Relaxed point defects in MoOsSi (Pnma)

Each is one defect in a periodic cell, named by the atoms that it adds and removes. Nearby atoms may have rearranged, and its site needn't be the most stable one. Unless it was free, the lattice is the bulk crystal's, which may come from another functional.

One Mo vacancy (Mo15Os16Si16, net moment 0.5 μB), relaxed in r2SCAN:
47
Lattice="-6.0844 0 7.1016 6.0844 0 7.1016 6.0844 7.9112 0" pbc="T T T"
Os 0.9 0.988 0.459
Mo 2.952 2.963 1.287
Mo 5.995 6.894 2.204
Si 1.606 4.955 2.693
Si 1.529 0.988 2.782
Os 3.972 5.007 3.123
Os 2.121 2.99 3.979
Os 2.121 6.936 3.967
Os 8.206 6.898 3.979
Si 4.483 7.12 4.294
Si 4.483 2.983 4.364
Os 0.045 0.988 4.776
Mo 0.081 4.944 4.839
Mo 6.166 4.944 4.839
Mo -2.929 0.988 5.792
Mo 3.182 0.988 5.82
Mo 3.149 4.976 5.795
Si 1.438 2.963 6.234
Si 7.522 6.925 6.234
Si 7.531 2.955 6.257
Si 1.447 6.933 6.257
Os -0.922 2.945 6.62
Os 5.163 6.943 6.62
Os 5.17 2.962 6.652
Os 0.898 0.988 7.497
Os 0.918 4.939 7.526
Os 7.003 4.949 7.526
Si -1.456 0.988 7.939
Si -1.449 4.942 7.931
Si 4.636 4.946 7.931
Si 4.619 0.988 8.048
Mo 2.928 2.911 8.393
Mo 2.952 6.925 8.389
Mo 9.012 6.977 8.393
Mo -0.093 2.937 9.324
Mo 5.995 2.993 9.305
Mo 5.991 6.951 9.324
Si 1.747 0.988 9.794
Si 1.606 4.933 9.794
Os -2.144 0.988 10.216
Os 3.972 4.881 10.225
Os 2.121 2.952 11.068
Si 4.483 2.768 11.395
Si 4.483 6.905 11.465
Mo 0.11 0.988 11.932
Mo 3.149 4.912 12.897
Os 5.17 6.926 13.753

One Os vacancy (Mo16Os15Si16, net moment 0.3 μB), relaxed in r2SCAN:
47
Lattice="-6.0844 0 7.1016 6.0844 0 7.1016 6.0844 7.9112 0" pbc="T T T"
Mo 2.939 2.98 1.317
Mo 5.961 7.012 2.232
Si 1.585 0.989 2.588
Si 1.59 4.935 2.699
Os 3.964 4.958 3.117
Os 2.129 2.961 3.976
Os 2.112 6.913 4.006
Os 8.213 6.928 3.976
Si 4.481 2.972 4.377
Si 4.48 6.944 4.393
Mo 0.141 0.989 4.809
Mo 6.192 4.926 4.841
Mo 0.107 4.963 4.841
Mo -2.957 0.989 5.781
Mo 3.133 0.989 5.796
Mo 3.13 4.964 5.81
Si 7.497 2.795 6.341
Si 1.448 2.987 6.265
Si 7.533 6.902 6.265
Si 1.412 7.094 6.341
Os -0.902 2.972 6.659
Os 5.141 2.974 6.669
Os 5.182 6.917 6.659
Os 0.923 0.989 7.532
Os 7.009 4.886 7.52
Os 0.925 5.003 7.52
Si -1.462 0.989 7.904
Si 4.774 0.989 7.9
Si -1.44 4.931 7.953
Si 4.644 4.958 7.953
Mo 2.947 2.947 8.409
Mo 2.939 6.909 8.419
Mo 9.031 6.942 8.409
Mo 5.961 2.877 9.333
Mo -0.095 2.956 9.342
Mo 5.989 6.933 9.342
Si 1.578 0.989 9.837
Si 1.59 4.954 9.801
Os -2.129 0.989 10.198
Os 3.928 0.989 10.184
Os 3.964 4.931 10.219
Os 2.112 2.976 11.107
Si 4.48 2.945 11.495
Si 4.481 6.917 11.479
Mo 0.065 0.989 11.995
Mo 3.13 4.925 12.911
Os 5.141 6.915 13.77

One Si vacancy (Mo16Os16Si15, net moment 1.3 μB), relaxed in r2SCAN:
47
Lattice="-6.0844 0 7.1016 6.0844 0 7.1016 6.0844 7.9112 0" pbc="T T T"
Os 0.9 0.989 0.485
Mo 2.924 3.078 1.313
Mo 6.021 6.958 2.246
Si 2.01 0.989 2.652
Si 1.578 4.99 2.739
Os 3.957 4.889 3.159
Os 2.048 2.981 3.994
Os 2.163 6.928 4.018
Os 8.132 6.908 3.994
Si 4.409 2.758 4.306
Si 4.518 6.899 4.417
Mo 0.175 0.989 4.853
Mo 6.151 4.896 4.879
Mo 0.067 4.992 4.879
Mo 3.146 4.905 5.823
Mo -2.892 0.989 5.932
Mo 3.152 0.989 5.85
Si 1.439 2.94 6.302
Si 7.504 2.952 6.258
Si 1.42 6.936 6.258
Si 7.524 6.949 6.302
Os 5.149 2.953 6.638
Os -0.93 2.958 6.714
Os 5.155 6.931 6.714
Os 0.897 4.946 7.548
Os 6.981 4.943 7.548
Os 0.754 0.989 7.652
Si 4.629 0.989 7.967
Si 4.635 4.903 7.963
Si -1.449 4.985 7.963
Os -1.744 0.989 8.241
Mo 2.92 2.942 8.417
Mo 2.924 6.811 8.414
Mo 9.004 6.947 8.417
Mo 6.021 2.93 9.348
Mo -0.102 2.99 9.34
Mo 5.982 6.899 9.34
Si 1.578 4.898 9.84
Si 1.613 0.989 9.866
Os 4.013 0.989 10.273
Os 3.957 4.999 10.26
Os 2.163 2.961 11.12
Si 4.409 7.13 11.407
Si 4.518 2.99 11.519
Mo 0.082 0.989 11.948
Mo 3.146 4.984 12.925
Os 5.149 6.935 13.74
